Relaxed structures: CoNi2Se4

Films of CoNi2Se4 with (010) faces were cut to different thicknesses. Each has the bulk's composition, and bare surfaces. The in-plane lattice was held at the bulk's, and all atoms relaxed.

The (010) surface of CoNi2Se4 (C2/m), 3.6 Å film, relaxed in r2SCAN:
14
Lattice="10.4398 0.0024 0 -0.2439 6.1145 0 0 0 14.7917" pbc="T T F"
Se 1.393 1.419 6.327
Se 6.282 1.462 6.326
Se 3.914 4.655 6.326
Se 8.803 4.698 6.327
Co 0 0 7.384
Ni 7.82 0.169 7.425
Ni 7.717 2.892 7.367
Co 5.098 3.058 7.408
Ni 2.478 3.225 7.367
Ni 2.376 5.948 7.425
Se 3.705 1.64 8.464
Se 9.256 1.599 8.466
Se 0.94 4.518 8.466
Se 6.491 4.477 8.464

The (010) surface of CoNi2Se4 (C2/m), 3.6 Å film, relaxed in PBEsol:
14
Lattice="10.069 0 0 -0.2366 6.0649 0 0 0 14.7917" pbc="T T F"
Se 5.997 1.394 6.284
Se 3.835 4.671 6.284
Se 1.369 1.416 6.361
Se 8.463 4.649 6.361
Co 0 0 7.416
Ni 7.549 0.222 7.427
Ni 7.437 2.81 7.364
Co 4.916 3.032 7.375
Ni 2.396 3.255 7.364
Ni 2.284 5.843 7.427
Se 3.547 1.617 8.43
Se 6.286 4.448 8.43
Se 8.988 1.639 8.508
Se 0.844 4.426 8.508

The (010) surface of CoNi2Se4 (C2/m), 5.4 Å film, relaxed in r2SCAN:
21
Lattice="10.4398 0.0024 0 -0.2439 6.1145 0 0 0 16.5833" pbc="T T F"
Se 6.582 1.386 6.328
Se 3.614 4.731 6.328
Se 1.501 0.783 6.626
Se 8.695 5.333 6.626
Co 5.098 3.058 6.831
Ni 2.442 2.868 6.903
Ni 7.754 3.249 6.903
Co 0 0 8.292
Ni 7.617 0.408 8.292
Se 3.965 1.799 8.292
Se 9.257 2.178 8.292
Se 0.939 3.939 8.292
Se 6.231 4.318 8.292
Ni 2.579 5.708 8.292
Ni 2.442 2.868 9.68
Ni 7.754 3.249 9.68
Co 5.098 3.058 9.752
Se 1.501 0.783 9.957
Se 8.695 5.333 9.957
Se 6.582 1.386 10.255
Se 3.614 4.731 10.255

The (010) surface of CoNi2Se4 (C2/m), 5.4 Å film, relaxed in PBEsol:
21
Lattice="10.069 0 0 -0.2366 6.0649 0 0 0 16.5833" pbc="T T F"
Se 6.341 1.321 6.289
Se 3.491 4.744 6.289
Se 1.465 0.789 6.621
Se 8.368 5.275 6.621
Co 4.916 3.032 6.802
Ni 2.368 2.882 6.916
Ni 7.464 3.183 6.916
Co 0 0 8.292
Ni 7.312 0.401 8.292
Se 3.851 1.755 8.292
Se 8.966 2.148 8.292
Se 0.866 3.917 8.292
Se 5.981 4.31 8.292
Ni 2.52 5.663 8.292
Ni 2.368 2.882 9.667
Ni 7.464 3.183 9.667
Co 4.916 3.032 9.782
Se 1.465 0.789 9.962
Se 8.368 5.275 9.962
Se 6.341 1.321 10.294
Se 3.491 4.744 10.294

The (010) surface of CoNi2Se4 (C2/m), 7.2 Å film, relaxed in r2SCAN:
28
Lattice="10.4398 0.0024 0 -0.2439 6.1145 0 0 0 18.375" pbc="T T F"
Se 6.482 1.367 6.312
Se 3.714 4.75 6.312
Se 1.508 0.867 6.555
Se 8.688 5.25 6.555
Ni 2.466 2.947 6.89
Co 5.098 3.058 6.903
Ni 7.73 3.17 6.89
Co 0 0 8.148
Ni 7.574 0.227 8.174
Ni 2.622 5.889 8.174
Se 9.147 2.02 8.284
Se 1.049 4.096 8.284
Se 3.882 1.956 8.404
Se 6.314 4.161 8.404
Se 1.216 1.103 9.971
Se 8.98 5.014 9.971
Se 6.391 1.04 10.091
Se 3.805 5.077 10.091
Ni 7.964 2.833 10.201
Co 5.098 3.058 10.227
Ni 2.232 3.283 10.201
Co 0 0 11.472
Ni 2.632 0.111 11.485
Ni 7.564 6.006 11.485
Se 3.59 2.191 11.82
Se 6.606 3.925 11.82
Se 9.056 1.694 12.063
Se 1.14 4.423 12.063

The (010) surface of CoNi2Se4 (C2/m), 7.2 Å film, relaxed in PBEsol:
28
Lattice="10.069 0 0 -0.2366 6.0649 0 0 0 18.375" pbc="T T F"
Se 6.228 1.272 6.371
Se 3.604 4.792 6.371
Se 1.511 0.863 6.531
Se 8.321 5.202 6.531
Ni 2.38 2.951 6.87
Co 4.916 3.032 6.917
Ni 7.453 3.114 6.87
Co 0 0 8.08
Ni 7.323 0.207 8.253
Se 8.891 2.041 8.259
Se 0.941 4.024 8.259
Ni 2.509 5.858 8.253
Se 3.727 1.971 8.455
Se 6.105 4.094 8.455
Se 1.189 1.062 9.92
Se 8.643 5.003 9.92
Se 6.094 0.991 10.116
Ni 7.662 2.826 10.122
Ni 2.171 3.239 10.122
Se 3.738 5.074 10.116
Co 4.916 3.032 10.295
Co 0 0 11.458
Ni 2.536 0.081 11.505
Ni 7.296 5.984 11.505
Se 3.405 2.169 11.844
Se 6.427 3.896 11.844
Se 8.757 1.76 12.004
Se 1.075 4.305 12.004

The (010) surface of CoNi2Se4 (C2/m), 9.0 Å film, relaxed in r2SCAN:
35
Lattice="10.4398 0.0024 0 -0.2439 6.1145 0 0 0 20.1666" pbc="T T F"
Se 6.507 1.396 6.32
Se 3.689 4.72 6.32
Se 1.485 0.824 6.586
Se 8.711 5.293 6.586
Ni 2.448 2.905 6.909
Ni 7.748 3.211 6.909
Co 5.098 3.058 6.952
Co 0 0 8.246
Ni 7.638 0.341 8.156
Se 9.233 2.125 8.245
Se 0.963 3.992 8.245
Ni 2.558 5.776 8.156
Se 3.863 1.893 8.393
Se 6.333 4.224 8.393
Se 1.326 0.857 10.083
Se 6.549 1.194 10.083
Ni 2.237 3.038 10.083
Co 5.098 3.058 10.083
Ni 7.959 3.079 10.083
Se 3.646 4.923 10.083
Se 8.87 5.26 10.083
Se 3.863 1.893 11.774
Se 6.333 4.224 11.774
Co 0 0 11.92
Se 9.233 2.125 11.922
Se 0.963 3.992 11.922
Ni 7.638 0.341 12.011
Ni 2.558 5.776 12.011
Co 5.098 3.058 13.215
Ni 2.448 2.905 13.257
Ni 7.748 3.211 13.257
Se 1.485 0.824 13.581
Se 8.711 5.293 13.581
Se 6.507 1.396 13.847
Se 3.689 4.72 13.847

The (010) surface of CoNi2Se4 (C2/m), 9.0 Å film, relaxed in PBEsol:
35
Lattice="10.069 0 0 -0.2366 6.0649 0 0 0 20.1666" pbc="T T F"
Se 6.258 1.322 6.291
Se 3.575 4.743 6.291
Se 1.433 0.843 6.581
Se 8.399 5.222 6.581
Ni 2.355 2.928 6.896
Co 4.916 3.032 6.913
Ni 7.477 3.137 6.896
Co 0 0 8.247
Ni 7.347 0.313 8.154
Ni 2.485 5.751 8.154
Se 8.93 2.109 8.278
Se 0.903 3.956 8.278
Se 3.727 1.875 8.387
Se 6.105 4.19 8.387
Se 1.294 0.846 10.083
Se 6.277 1.128 10.083
Ni 2.18 3.018 10.083
Co 4.916 3.032 10.083
Ni 7.652 3.047 10.083
Se 3.556 4.937 10.083
Se 8.539 5.219 10.083
Se 3.727 1.875 11.78
Se 6.105 4.19 11.78
Co 0 0 11.92
Se 8.93 2.109 11.889
Se 0.903 3.956 11.889
Ni 7.347 0.313 12.013
Ni 2.485 5.751 12.013
Ni 2.355 2.928 13.27
Co 4.916 3.032 13.254
Ni 7.477 3.137 13.27
Se 1.433 0.843 13.585
Se 8.399 5.222 13.585
Se 6.258 1.322 13.876
Se 3.575 4.743 13.876
